Relaxed structures from a DFT study of AlMe3 adsorbed on hydroxylated α-Al2O3(1-102), with 4.1 terminal OH and 4.1 bridging OH per nm²

They can include metastable forms and reference structures, such as a clean host or a free molecule. Learned potentials proposed many of the starting structures, and made any amorphous part.

A slab (Al61C3H29O100), relaxed in r2SCAN+rVV10 with the first 65 atoms held:
193
Lattice="10.7983 0 0 0.6738 11.2722 0 0 0 34" pbc="T T F"
H 9.309 0.597 5
H 5.128 2.852 5.002
H 0.938 5.106 5
H 7.551 7.364 5.001
H 3.372 9.616 5.002
O 9.184 0.006 5.743
O 5 2.26 5.744
O 0.815 4.515 5.743
O 7.428 6.771 5.744
O 3.245 9.024 5.744
H 6.199 1.309 6.363
H 2.016 3.564 6.362
H 8.631 5.818 6.363
H 4.444 8.073 6.362
H 11.059 10.328 6.363
O 6.59 0.655 7.027
O 2.405 2.909 7.026
O 9.019 5.164 7.027
O 4.834 7.418 7.027
O 0.65 9.673 7.026
O 1.938 0.255 7.116
O 8.552 2.51 7.116
O 4.368 4.764 7.116
O 10.981 7.018 7.116
O 6.796 9.273 7.116
Al 8.48 0.653 7.254
Al 4.296 2.907 7.255
Al 10.91 5.162 7.255
Al 6.725 7.416 7.255
Al 2.541 9.671 7.255
Al 1.013 1.689 7.575
Al 7.627 3.944 7.575
Al 3.443 6.198 7.575
Al 10.056 8.452 7.575
Al 5.872 10.707 7.576
O 10.252 0.896 8.113
O 4.387 1.123 8.067
O 6.068 3.151 8.114
O 0.202 3.378 8.067
O 1.883 5.405 8.114
O 6.816 5.633 8.067
O 8.497 7.659 8.114
O 2.631 7.887 8.067
O 4.312 9.914 8.114
O 9.245 10.141 8.067
Al 2.867 0.288 8.807
Al 9.481 2.543 8.807
Al 5.297 4.797 8.807
Al 1.112 7.052 8.807
Al 7.726 9.306 8.807
Al 6.195 1.466 8.877
Al 2.01 3.721 8.877
Al 8.624 5.976 8.878
Al 4.439 8.23 8.877
Al 11.053 10.484 8.877
O 7.992 1.322 9.22
O 1.819 1.793 9.235
O 3.807 3.576 9.22
O 8.433 4.047 9.235
O 10.421 5.831 9.22
O 4.249 6.301 9.235
O 6.236 8.085 9.22
O 10.862 8.556 9.235
O 2.051 10.34 9.22
O 6.678 10.811 9.236
O 10.099 2.155 10.536
O 5.91 4.404 10.538
O 1.727 6.664 10.535
O 8.338 8.919 10.536
O 4.154 11.173 10.541
O 5.491 1.719 10.56
O 1.309 3.976 10.557
O 7.919 6.231 10.557
O 3.737 8.487 10.558
O 10.352 10.74 10.556
Al 8.589 0.923 10.9
Al 1.112 2.057 10.932
Al 4.4 3.175 10.901
Al 7.719 4.312 10.929
Al 11.018 5.434 10.899
Al 3.535 6.569 10.929
Al 6.828 7.688 10.9
Al 10.148 8.827 10.928
Al 2.653 9.949 10.905
Al 5.958 11.079 10.93
O 7.095 0.097 11.635
O 1.236 0.349 11.622
O 2.915 2.345 11.636
O 7.846 2.6 11.608
O 9.527 4.604 11.626
O 3.661 4.854 11.61
O 5.34 6.855 11.627
O 10.273 7.114 11.607
O 1.159 9.115 11.63
O 6.087 9.368 11.609
Al 3.036 0.638 12.344
Al 6.356 1.769 12.342
Al 9.662 2.891 12.301
Al 2.167 4.026 12.34
Al 5.464 5.143 12.308
Al 8.782 6.284 12.333
Al 1.283 7.404 12.306
Al 4.596 8.538 12.341
Al 7.894 9.655 12.307
Al 11.22 10.785 12.345
O 4.848 0.548 12.721
O 9.453 0.971 12.674
O 0.672 2.791 12.704
O 5.267 3.224 12.69
O 7.273 5.052 12.703
O 1.079 5.486 12.677
O 3.089 7.303 12.699
O 7.692 7.739 12.68
O 9.704 9.561 12.7
O 3.514 9.996 12.693
O 6.957 1.394 14.031
O 8.944 3.16 13.985
O 2.769 3.637 14.018
O 4.748 5.405 14.003
O 9.372 5.887 14.016
O 0.56 7.666 14
O 5.195 8.127 14.014
O 7.17 9.924 13.997
O 1.014 10.394 14.027
O 2.365 0.895 14.058
Al 8.771 1.227 14.349
Al 0.366 5.75 14.348
Al 5.415 0.132 14.447
Al 1.312 2.375 14.436
Al 4.552 3.471 14.362
Al 7.901 4.661 14.422
Al 3.696 6.919 14.429
Al 6.988 7.997 14.359
Al 10.315 9.167 14.427
Al 2.827 10.279 14.391
O 0.496 4.073 15.105
O 7.128 6.316 15.133
O 2.925 8.561 15.114
O 9.543 10.816 15.112
O 10.567 1.567 15.152
O 4.707 1.822 15.197
O 6.374 3.839 15.181
O 2.17 6.088 15.169
O 8.793 8.34 15.162
O 4.611 10.56 15.207
Al 9.762 3.256 15.637
Al 5.569 5.531 15.642
Al 7.987 10.02 15.648
Al 1.369 7.777 15.663
Al 3.151 1.002 15.91
Al 6.518 2.022 15.882
Al 2.227 4.316 15.961
Al 8.876 6.54 15.994
Al 4.69 8.789 15.998
Al 11.307 11.054 15.976
O 6.391 0.183 16.105
O 2.158 2.478 16.11
O 8.814 4.675 16.113
O 4.628 6.938 16.109
O 11.225 9.199 16.125
O 8.384 2.03 16.178
O 4.146 4.32 16.215
O 10.76 6.561 16.228
O 6.589 8.808 16.216
O 2.377 11.032 16.238
H 8.791 1.368 16.852
H 4.449 3.709 16.907
H 0.363 5.899 16.881
H 6.981 8.157 16.882
H 2.722 10.363 16.901
H 4.585 0.408 17.334
O 9.911 0.463 17.468
O 1.561 4.962 17.491
O 8.074 7.095 17.49
O 3.938 9.314 17.522
O 6.132 2.635 17.6
H 3.541 1.928 17.779
H 6.801 3.29 17.835
C 3.943 0.949 18.039
H 1.426 4.371 18.233
H 3.847 8.662 18.217
H 10.357 11.18 18.215
H 8.538 7.253 18.311
H 3.219 0.313 18.531
H 7.734 10.863 18.709
Al 5.528 1.632 19.095
C 6.914 0.298 19.534
H 7.881 0.774 19.738
H 4.393 3.76 20.055
C 5.097 3.008 20.433
H 7.341 10.981 20.423
H 5.984 3.553 20.775
H 4.64 2.582 21.332

A slab (Al61C3H29O100), relaxed in r2SCAN+rVV10 with the first 65 atoms held:
193
Lattice="10.7983 0 0 0.6738 11.2722 0 0 0 34" pbc="T T F"
H 9.309 0.597 5
H 5.128 2.852 5.002
H 0.938 5.106 5
H 7.551 7.364 5.001
H 3.372 9.616 5.002
O 9.184 0.006 5.743
O 5 2.26 5.744
O 0.815 4.515 5.743
O 7.428 6.771 5.744
O 3.245 9.024 5.744
H 6.199 1.309 6.363
H 2.016 3.564 6.362
H 8.631 5.818 6.363
H 4.444 8.073 6.362
H 11.059 10.328 6.363
O 6.59 0.655 7.027
O 2.405 2.909 7.026
O 9.019 5.164 7.027
O 4.834 7.418 7.027
O 0.65 9.673 7.026
O 1.938 0.255 7.116
O 8.552 2.51 7.116
O 4.368 4.764 7.116
O 10.981 7.018 7.116
O 6.796 9.273 7.116
Al 8.48 0.653 7.254
Al 4.296 2.907 7.255
Al 10.91 5.162 7.255
Al 6.725 7.416 7.255
Al 2.541 9.671 7.255
Al 1.013 1.689 7.575
Al 7.627 3.944 7.575
Al 3.443 6.198 7.575
Al 10.056 8.452 7.575
Al 5.872 10.707 7.576
O 10.252 0.896 8.113
O 4.387 1.123 8.067
O 6.068 3.151 8.114
O 0.202 3.378 8.067
O 1.883 5.405 8.114
O 6.816 5.633 8.067
O 8.497 7.659 8.114
O 2.631 7.887 8.067
O 4.312 9.914 8.114
O 9.245 10.141 8.067
Al 2.867 0.288 8.807
Al 9.481 2.543 8.807
Al 5.297 4.797 8.807
Al 1.112 7.052 8.807
Al 7.726 9.306 8.807
Al 6.195 1.466 8.877
Al 2.01 3.721 8.877
Al 8.624 5.976 8.878
Al 4.439 8.23 8.877
Al 11.053 10.484 8.877
O 7.992 1.322 9.22
O 1.819 1.793 9.235
O 3.807 3.576 9.22
O 8.433 4.047 9.235
O 10.421 5.831 9.22
O 4.249 6.301 9.235
O 6.236 8.085 9.22
O 10.862 8.556 9.235
O 2.051 10.34 9.22
O 6.678 10.811 9.236
O 10.096 2.155 10.534
O 5.909 4.411 10.537
O 1.726 6.665 10.541
O 8.343 8.918 10.536
O 4.155 11.167 10.538
O 5.491 1.722 10.556
O 1.308 3.978 10.558
O 7.922 6.231 10.556
O 3.735 8.482 10.56
O 10.352 10.739 10.557
Al 8.589 0.925 10.899
Al 1.106 2.06 10.929
Al 4.399 3.179 10.9
Al 7.718 4.318 10.928
Al 11.022 5.441 10.905
Al 3.53 6.57 10.929
Al 6.833 7.687 10.901
Al 10.154 8.82 10.932
Al 2.645 9.938 10.901
Al 5.964 11.075 10.93
O 7.098 0.095 11.627
O 1.231 0.345 11.609
O 2.911 2.346 11.627
O 7.844 2.605 11.607
O 9.528 4.606 11.629
O 3.658 4.859 11.61
O 5.34 6.861 11.636
O 10.278 7.113 11.622
O 1.16 9.108 11.636
O 6.09 9.364 11.61
Al 3.035 0.633 12.306
Al 6.353 1.775 12.333
Al 9.652 2.895 12.305
Al 2.166 4.029 12.341
Al 5.464 5.146 12.309
Al 8.79 6.277 12.344
Al 1.281 7.402 12.344
Al 4.601 8.531 12.344
Al 7.906 9.655 12.303
Al 11.21 10.789 12.34
O 4.844 0.542 12.702
O 9.447 0.977 12.677
O 0.66 2.794 12.697
O 5.263 3.23 12.679
O 7.274 5.052 12.701
O 1.085 5.488 12.693
O 3.093 7.311 12.722
O 7.697 7.736 12.675
O 9.714 9.554 12.705
O 3.511 9.986 12.689
O 2.318 0.896 14
O 6.943 1.377 14.018
O 8.93 3.158 13.998
O 2.766 3.619 14.014
O 4.742 5.413 14.001
O 9.383 5.887 14.026
O 5.202 8.157 14.033
O 7.187 9.927 13.99
O 1.013 10.399 14.018
O 0.61 7.659 14.058
Al 8.737 1.241 14.35
Al 5.471 0.157 14.424
Al 1.267 2.41 14.426
Al 4.558 3.487 14.358
Al 7.886 4.658 14.429
Al 0.396 5.771 14.39
Al 3.661 6.893 14.449
Al 7.017 7.99 14.352
Al 10.352 9.139 14.437
Al 2.796 10.232 14.361
O 4.697 1.805 15.125
O 0.496 4.052 15.113
O 7.113 6.306 15.114
O 9.538 10.836 15.106
O 10.544 1.577 15.166
O 6.361 3.827 15.165
O 2.182 6.051 15.208
O 8.809 8.331 15.155
O 2.951 8.585 15.197
O 4.62 10.602 15.18
Al 3.139 1.022 15.634
Al 8.005 10.023 15.642
Al 9.74 3.268 15.66
Al 5.559 5.508 15.656
Al 1.395 7.765 15.908
Al 4.762 8.783 15.881
Al 6.456 2.042 15.993
Al 2.258 4.28 15.996
Al 8.877 6.543 15.979
Al 11.271 11.079 15.96
O 6.384 0.173 16.127
O 2.2 2.428 16.109
O 8.799 4.69 16.12
O 4.636 6.945 16.108
O 11.2 9.241 16.11
O 8.341 2.046 16.213
O 4.155 4.299 16.218
O 10.746 6.523 16.239
O 6.628 8.795 16.183
O 2.392 11.083 16.212
H 8.738 1.393 16.875
H 4.535 3.66 16.895
H 11.091 5.854 16.9
H 7.036 8.13 16.855
H 2.697 10.472 16.903
H 2.83 7.177 17.338
O 9.936 0.454 17.491
O 5.724 2.673 17.488
O 1.507 4.804 17.521
O 8.152 7.222 17.471
O 4.372 9.402 17.597
H 1.775 8.691 17.776
H 5.052 10.047 17.828
C 2.185 7.717 18.042
H 1.404 4.15 18.212
H 7.917 6.659 18.21
H 10.482 11.139 18.236
H 5.855 2.3 18.357
H 1.464 7.077 18.533
H 5.279 6.35 18.769
Al 3.763 8.413 19.099
C 5.155 7.097 19.562
H 6.128 7.58 19.714
H 2.637 10.572 19.999
C 3.319 9.816 20.407
H 4.935 6.551 20.485
H 4.205 10.353 20.765
H 2.833 9.413 21.302

A slab (Al61C3H29O100), relaxed in r2SCAN+rVV10 with the first 65 atoms held:
193
Lattice="10.7983 0 0 0.6738 11.2722 0 0 0 34" pbc="T T F"
H 9.309 0.597 5
H 5.128 2.852 5.002
H 0.938 5.106 5
H 7.551 7.364 5.001
H 3.372 9.616 5.002
O 9.184 0.006 5.743
O 5 2.26 5.744
O 0.815 4.515 5.743
O 7.428 6.771 5.744
O 3.245 9.024 5.744
H 6.199 1.309 6.363
H 2.016 3.564 6.362
H 8.631 5.818 6.363
H 4.444 8.073 6.362
H 11.059 10.328 6.363
O 6.59 0.655 7.027
O 2.405 2.909 7.026
O 9.019 5.164 7.027
O 4.834 7.418 7.027
O 0.65 9.673 7.026
O 1.938 0.255 7.116
O 8.552 2.51 7.116
O 4.368 4.764 7.116
O 10.981 7.018 7.116
O 6.796 9.273 7.116
Al 8.48 0.653 7.254
Al 4.296 2.907 7.255
Al 10.91 5.162 7.255
Al 6.725 7.416 7.255
Al 2.541 9.671 7.255
Al 1.013 1.689 7.575
Al 7.627 3.944 7.575
Al 3.443 6.198 7.575
Al 10.056 8.452 7.575
Al 5.872 10.707 7.576
O 10.252 0.896 8.113
O 4.387 1.123 8.067
O 6.068 3.151 8.114
O 0.202 3.378 8.067
O 1.883 5.405 8.114
O 6.816 5.633 8.067
O 8.497 7.659 8.114
O 2.631 7.887 8.067
O 4.312 9.914 8.114
O 9.245 10.141 8.067
Al 2.867 0.288 8.807
Al 9.481 2.543 8.807
Al 5.297 4.797 8.807
Al 1.112 7.052 8.807
Al 7.726 9.306 8.807
Al 6.195 1.466 8.877
Al 2.01 3.721 8.877
Al 8.624 5.976 8.878
Al 4.439 8.23 8.877
Al 11.053 10.484 8.877
O 7.992 1.322 9.22
O 1.819 1.793 9.235
O 3.807 3.576 9.22
O 8.433 4.047 9.235
O 10.421 5.831 9.22
O 4.249 6.301 9.235
O 6.236 8.085 9.22
O 10.862 8.556 9.235
O 2.051 10.34 9.22
O 6.678 10.811 9.236
O 10.095 2.154 10.535
O 5.914 4.41 10.537
O 1.724 6.665 10.536
O 8.337 8.915 10.543
O 4.159 11.171 10.536
O 5.495 1.72 10.557
O 1.307 3.978 10.555
O 7.921 6.232 10.562
O 3.738 8.486 10.556
O 10.348 10.737 10.558
Al 8.585 0.922 10.901
Al 1.105 2.058 10.929
Al 4.406 3.177 10.899
Al 7.722 4.314 10.93
Al 11.015 5.435 10.9
Al 3.533 6.57 10.927
Al 6.836 7.694 10.905
Al 10.143 8.825 10.931
Al 2.646 9.943 10.901
Al 5.969 11.075 10.933
O 7.099 0.09 11.636
O 1.231 0.347 11.607
O 2.915 2.348 11.624
O 7.844 2.603 11.609
O 9.525 4.605 11.635
O 3.662 4.858 11.606
O 5.343 6.859 11.628
O 10.271 7.112 11.614
O 1.154 9.114 11.63
O 6.094 9.366 11.624
Al 3.046 0.636 12.305
Al 6.355 1.769 12.343
Al 9.652 2.887 12.307
Al 2.171 4.027 12.33
Al 5.469 5.147 12.304
Al 8.782 6.283 12.346
Al 1.278 7.405 12.309
Al 4.6 8.534 12.339
Al 7.896 9.657 12.342
Al 11.213 10.789 12.341
O 4.854 0.536 12.707
O 9.447 0.972 12.679
O 0.663 2.798 12.694
O 5.267 3.229 12.679
O 7.276 5.056 12.713
O 1.081 5.485 12.677
O 3.088 7.304 12.697
O 7.698 7.738 12.703
O 9.704 9.56 12.716
O 3.508 9.991 12.677
O 2.327 0.906 13.991
O 6.955 1.376 14.021
O 8.935 3.157 13.996
O 2.766 3.633 14.009
O 4.755 5.413 13.996
O 9.384 5.891 14.035
O 0.563 7.672 14.005
O 5.191 8.136 14.017
O 1.008 10.4 14.022
O 7.214 9.911 14.059
Al 5.482 0.134 14.444
Al 8.745 1.219 14.361
Al 1.282 2.408 14.421
Al 4.557 3.481 14.354
Al 7.879 4.638 14.434
Al 0.401 5.737 14.358
Al 3.699 6.907 14.42
Al 6.996 8.019 14.386
Al 2.804 10.257 14.352
Al 10.305 9.181 14.451
O 10.558 1.578 15.14
O 4.687 1.807 15.118
O 0.509 4.054 15.118
O 2.925 8.564 15.111
O 6.365 3.829 15.168
O 2.187 6.079 15.16
O 7.124 6.316 15.172
O 8.801 8.313 15.233
O 4.614 10.586 15.159
O 9.554 10.825 15.154
Al 3.137 1.007 15.651
Al 9.756 3.247 15.652
Al 5.545 5.513 15.656
Al 1.373 7.773 15.665
Al 8.018 10.045 15.843
Al 8.934 6.522 15.909
Al 6.451 2.047 15.984
Al 2.275 4.29 15.986
Al 4.653 8.807 15.955
Al 11.342 11.084 15.974
O 6.349 0.21 16.125
O 2.206 2.438 16.109
O 8.82 4.674 16.112
O 4.617 6.946 16.116
O 11.252 9.214 16.127
O 8.353 2.038 16.208
O 4.163 4.296 16.207
O 10.796 6.546 16.206
O 6.534 8.78 16.196
O 2.427 11.056 16.192
H 8.757 1.411 16.883
H 4.562 3.645 16.873
H 0.391 5.902 16.887
H 6.773 8.123 16.871
H 2.816 10.406 16.865
H 9.236 9.483 17.332
O 10.081 0.548 17.484
O 5.766 2.724 17.492
O 1.561 4.949 17.479
O 3.986 9.449 17.484
O 8.351 6.866 17.641
H 8.085 5.999 17.975
H 7.488 9.735 17.987
H 3.809 8.857 18.216
C 8.558 9.679 18.182
H 10.075 0.035 18.292
H 5.647 2.154 18.253
H 1.491 4.425 18.276
H 0.655 8.158 18.632
H 8.852 10.624 18.63
Al 8.927 7.932 19.112
H 11.168 6.62 19.441
C 10.859 7.669 19.413
H 6.617 7.532 20.232
H 11.175 8.106 20.368
C 7.665 7.396 20.524
H 7.778 6.344 20.812
H 7.806 7.974 21.444

A slab (Al61C3H29O100), relaxed in r2SCAN+rVV10 with the first 65 atoms held:
193
Lattice="10.7983 0 0 0.6738 11.2722 0 0 0 34" pbc="T T F"
H 9.309 0.597 5
H 5.128 2.852 5.002
H 0.938 5.106 5
H 7.551 7.364 5.001
H 3.372 9.616 5.002
O 9.184 0.006 5.743
O 5 2.26 5.744
O 0.815 4.515 5.743
O 7.428 6.771 5.744
O 3.245 9.024 5.744
H 6.199 1.309 6.363
H 2.016 3.564 6.362
H 8.631 5.818 6.363
H 4.444 8.073 6.362
H 11.059 10.328 6.363
O 6.59 0.655 7.027
O 2.405 2.909 7.026
O 9.019 5.164 7.027
O 4.834 7.418 7.027
O 0.65 9.673 7.026
O 1.938 0.255 7.116
O 8.552 2.51 7.116
O 4.368 4.764 7.116
O 10.981 7.018 7.116
O 6.796 9.273 7.116
Al 8.48 0.653 7.254
Al 4.296 2.907 7.255
Al 10.91 5.162 7.255
Al 6.725 7.416 7.255
Al 2.541 9.671 7.255
Al 1.013 1.689 7.575
Al 7.627 3.944 7.575
Al 3.443 6.198 7.575
Al 10.056 8.452 7.575
Al 5.872 10.707 7.576
O 10.252 0.896 8.113
O 4.387 1.123 8.067
O 6.068 3.151 8.114
O 0.202 3.378 8.067
O 1.883 5.405 8.114
O 6.816 5.633 8.067
O 8.497 7.659 8.114
O 2.631 7.887 8.067
O 4.312 9.914 8.114
O 9.245 10.141 8.067
Al 2.867 0.288 8.807
Al 9.481 2.543 8.807
Al 5.297 4.797 8.807
Al 1.112 7.052 8.807
Al 7.726 9.306 8.807
Al 6.195 1.466 8.877
Al 2.01 3.721 8.877
Al 8.624 5.976 8.878
Al 4.439 8.23 8.877
Al 11.053 10.484 8.877
O 7.992 1.322 9.22
O 1.819 1.793 9.235
O 3.807 3.576 9.22
O 8.433 4.047 9.235
O 10.421 5.831 9.22
O 4.249 6.301 9.235
O 6.236 8.085 9.22
O 10.862 8.556 9.235
O 2.051 10.34 9.22
O 6.678 10.811 9.236
O 10.095 2.155 10.535
O 5.91 4.411 10.537
O 1.726 6.665 10.541
O 8.343 8.918 10.536
O 4.155 11.167 10.538
O 5.491 1.722 10.556
O 1.308 3.978 10.558
O 7.922 6.231 10.557
O 3.736 8.482 10.56
O 10.352 10.739 10.557
Al 8.589 0.926 10.9
Al 1.105 2.06 10.929
Al 4.4 3.179 10.9
Al 7.719 4.317 10.929
Al 11.021 5.44 10.905
Al 3.53 6.569 10.929
Al 6.833 7.687 10.901
Al 10.154 8.82 10.932
Al 2.645 9.938 10.901
Al 5.964 11.076 10.93
O 7.098 0.096 11.627
O 1.231 0.345 11.608
O 2.911 2.345 11.626
O 7.844 2.605 11.609
O 9.527 4.606 11.629
O 3.659 4.859 11.61
O 5.34 6.86 11.637
O 10.278 7.113 11.621
O 1.159 9.108 11.634
O 6.09 9.364 11.61
Al 3.036 0.633 12.305
Al 6.353 1.775 12.334
Al 9.652 2.896 12.308
Al 2.166 4.029 12.34
Al 5.465 5.145 12.31
Al 8.79 6.277 12.345
Al 1.281 7.402 12.34
Al 4.601 8.531 12.343
Al 7.905 9.655 12.303
Al 11.209 10.79 12.338
O 4.845 0.542 12.702
O 9.448 0.978 12.678
O 0.66 2.795 12.699
O 5.263 3.23 12.68
O 7.274 5.051 12.703
O 1.083 5.487 12.691
O 3.093 7.311 12.72
O 7.697 7.736 12.676
O 9.712 9.555 12.703
O 3.511 9.985 12.688
O 2.318 0.891 13.996
O 6.945 1.379 14.019
O 8.935 3.159 14.005
O 2.765 3.618 14.011
O 4.741 5.41 14.004
O 9.383 5.887 14.026
O 5.202 8.155 14.034
O 7.186 9.927 13.991
O 1.012 10.399 14.015
O 0.607 7.662 14.053
Al 5.472 0.157 14.424
Al 8.74 1.245 14.354
Al 1.268 2.405 14.426
Al 4.555 3.486 14.357
Al 7.887 4.658 14.433
Al 0.395 5.769 14.388
Al 3.662 6.891 14.446
Al 7.017 7.989 14.353
Al 10.348 9.144 14.434
Al 2.794 10.232 14.359
O 4.697 1.804 15.123
O 0.501 4.055 15.123
O 7.112 6.306 15.116
O 9.538 10.836 15.105
O 10.545 1.577 15.168
O 6.355 3.828 15.171
O 2.181 6.055 15.196
O 8.808 8.332 15.155
O 2.95 8.585 15.197
O 4.621 10.6 15.181
Al 3.14 1.017 15.631
Al 8.004 10.023 15.642
Al 9.745 3.269 15.678
Al 5.556 5.508 15.66
Al 1.389 7.764 15.88
Al 4.761 8.781 15.881
Al 6.456 2.042 15.994
Al 2.244 4.269 16.002
Al 8.879 6.545 15.98
Al 11.271 11.079 15.962
O 6.383 0.174 16.128
O 2.205 2.421 16.097
O 8.797 4.692 16.121
O 4.632 6.944 16.11
O 11.202 9.24 16.107
O 8.341 2.047 16.218
O 4.143 4.304 16.237
O 10.748 6.53 16.234
O 6.626 8.795 16.184
O 2.391 11.08 16.21
H 8.736 1.392 16.881
H 4.531 3.652 16.899
H 11.107 5.866 16.901
H 7.035 8.13 16.855
H 2.694 10.468 16.901
H 2.772 7.143 17.344
O 9.925 0.446 17.489
O 5.724 2.674 17.491
O 1.399 4.753 17.491
O 8.154 7.224 17.473
O 4.371 9.396 17.599
H 1.755 8.674 17.763
H 5.048 10.044 17.829
C 2.176 7.715 18.067
H 7.926 6.656 18.211
H 10.487 11.141 18.245
H 5.831 2.271 18.35
H 1.79 4.731 18.362
H 1.424 7.11 18.561
H 5.274 6.341 18.772
Al 3.763 8.414 19.102
C 5.14 7.082 19.569
H 6.115 7.554 19.743
H 2.652 10.576 20.015
C 3.335 9.817 20.415
H 4.903 6.529 20.484
H 4.226 10.35 20.767
H 2.854 9.414 21.313

A slab (Al61C3H29O100), relaxed in r2SCAN+rVV10 with the first 65 atoms held:
193
Lattice="10.7983 0 0 0.6738 11.2722 0 0 0 34" pbc="T T F"
H 9.309 0.597 5
H 5.128 2.852 5.002
H 0.938 5.106 5
H 7.551 7.364 5.001
H 3.372 9.616 5.002
O 9.184 0.006 5.743
O 5 2.26 5.744
O 0.815 4.515 5.743
O 7.428 6.771 5.744
O 3.245 9.024 5.744
H 6.199 1.309 6.363
H 2.016 3.564 6.362
H 8.631 5.818 6.363
H 4.444 8.073 6.362
H 11.059 10.328 6.363
O 6.59 0.655 7.027
O 2.405 2.909 7.026
O 9.019 5.164 7.027
O 4.834 7.418 7.027
O 0.65 9.673 7.026
O 1.938 0.255 7.116
O 8.552 2.51 7.116
O 4.368 4.764 7.116
O 10.981 7.018 7.116
O 6.796 9.273 7.116
Al 8.48 0.653 7.254
Al 4.296 2.907 7.255
Al 10.91 5.162 7.255
Al 6.725 7.416 7.255
Al 2.541 9.671 7.255
Al 1.013 1.689 7.575
Al 7.627 3.944 7.575
Al 3.443 6.198 7.575
Al 10.056 8.452 7.575
Al 5.872 10.707 7.576
O 10.252 0.896 8.113
O 4.387 1.123 8.067
O 6.068 3.151 8.114
O 0.202 3.378 8.067
O 1.883 5.405 8.114
O 6.816 5.633 8.067
O 8.497 7.659 8.114
O 2.631 7.887 8.067
O 4.312 9.914 8.114
O 9.245 10.141 8.067
Al 2.867 0.288 8.807
Al 9.481 2.543 8.807
Al 5.297 4.797 8.807
Al 1.112 7.052 8.807
Al 7.726 9.306 8.807
Al 6.195 1.466 8.877
Al 2.01 3.721 8.877
Al 8.624 5.976 8.878
Al 4.439 8.23 8.877
Al 11.053 10.484 8.877
O 7.992 1.322 9.22
O 1.819 1.793 9.235
O 3.807 3.576 9.22
O 8.433 4.047 9.235
O 10.421 5.831 9.22
O 4.249 6.301 9.235
O 6.236 8.085 9.22
O 10.862 8.556 9.235
O 2.051 10.34 9.22
O 6.678 10.811 9.236
O 10.096 2.151 10.534
O 5.911 4.403 10.536
O 1.727 6.666 10.533
O 8.333 8.925 10.54
O 4.159 11.172 10.543
O 5.492 1.714 10.562
O 1.309 3.977 10.554
O 7.919 6.238 10.557
O 3.739 8.488 10.559
O 10.349 10.736 10.555
Al 8.587 0.917 10.9
Al 1.11 2.052 10.93
Al 4.405 3.173 10.898
Al 7.72 4.311 10.93
Al 11.014 5.436 10.898
Al 3.535 6.573 10.928
Al 6.835 7.704 10.908
Al 10.136 8.829 10.927
Al 2.654 9.946 10.905
Al 5.965 11.073 10.93
O 1.237 0.346 11.62
O 2.919 2.343 11.63
O 7.839 2.593 11.615
O 9.524 4.599 11.617
O 3.665 4.855 11.605
O 5.342 6.861 11.629
O 10.271 7.117 11.602
O 1.158 9.115 11.629
O 6.089 9.373 11.627
O 7.096 0.097 11.652
Al 3.045 0.636 12.335
Al 6.353 1.756 12.349
Al 9.657 2.888 12.294
Al 2.164 4.031 12.32
Al 5.469 5.149 12.299
Al 8.775 6.299 12.325
Al 1.278 7.406 12.303
Al 11.22 10.776 12.342
Al 4.602 8.534 12.352
Al 7.89 9.662 12.362
O 4.86 0.54 12.729
O 9.45 0.962 12.665
O 0.669 2.79 12.69
O 5.274 3.217 12.69
O 7.273 5.053 12.689
O 1.077 5.488 12.668
O 3.087 7.302 12.698
O 7.693 7.754 12.695
O 9.703 9.562 12.71
O 3.517 9.994 12.694
O 2.376 0.899 14.042
O 8.925 3.144 13.973
O 2.761 3.642 13.995
O 4.745 5.401 13.993
O 9.377 5.873 13.988
O 0.553 7.667 13.997
O 5.197 8.135 14.027
O 1.008 10.403 14.023
O 6.958 1.352 14.079
O 7.21 9.932 14.079
Al 8.796 1.189 14.346
Al 4.53 3.485 14.341
Al 0.358 5.752 14.338
Al 5.447 0.074 14.448
Al 1.314 2.38 14.411
Al 7.919 4.683 14.4
Al 3.691 6.908 14.421
Al 7.024 8.054 14.408
Al 10.276 9.164 14.449
Al 2.818 10.275 14.379
O 10.568 1.575 15.109
O 0.498 4.073 15.09
O 7.125 6.311 15.107
O 2.927 8.559 15.112
O 4.725 1.828 15.173
O 6.387 3.854 15.159
O 2.162 6.085 15.162
O 8.808 8.287 15.197
O 4.631 10.571 15.215
O 9.541 10.821 15.161
Al 9.766 3.253 15.608
Al 5.578 5.539 15.629
Al 1.363 7.776 15.65
Al 6.553 2.118 15.77
Al 3.169 1.01 15.86
Al 2.222 4.317 15.946
Al 11.321 11.06 15.942
Al 8.859 6.524 16.011
Al 4.688 8.765 15.961
O 2.168 2.479 16.078
O 8.824 4.663 16.08
O 4.6 6.915 16.105
O 11.251 9.206 16.117
Al 8.117 9.942 16.076
O 8.386 2.027 16.187
O 4.148 4.305 16.189
O 10.754 6.559 16.233
O 6.549 8.746 16.22
O 2.394 11.015 16.18
O 6.286 0.204 16.282
H 8.849 1.389 16.846
H 4.413 3.665 16.868
H 0.356 5.896 16.878
H 6.892 8.058 16.873
H 2.727 10.357 16.85
O 10.1 0.597 17.45
O 5.989 2.441 17.521
O 1.575 4.939 17.491
O 7.971 6.907 17.506
O 4.012 9.329 17.518
H 2.46 1.139 17.816
Al 5.482 0.673 17.854
H 9.646 9.161 18.006
C 8.715 9.735 17.964
C 3.5 0.968 18.093
H 6.642 2.858 18.091
H 9.868 0.012 18.174
H 1.398 4.314 18.195
H 8.421 7.318 18.243
H 3.87 8.641 18.171
H 8.884 10.677 18.485
H 7.969 9.224 18.58
H 3.711 1.86 18.698
H 3.433 0.104 18.76
C 6.025 0.227 19.671
H 7.064 0.452 19.914
H 6.536 10.45 19.928
H 5.397 0.818 20.347
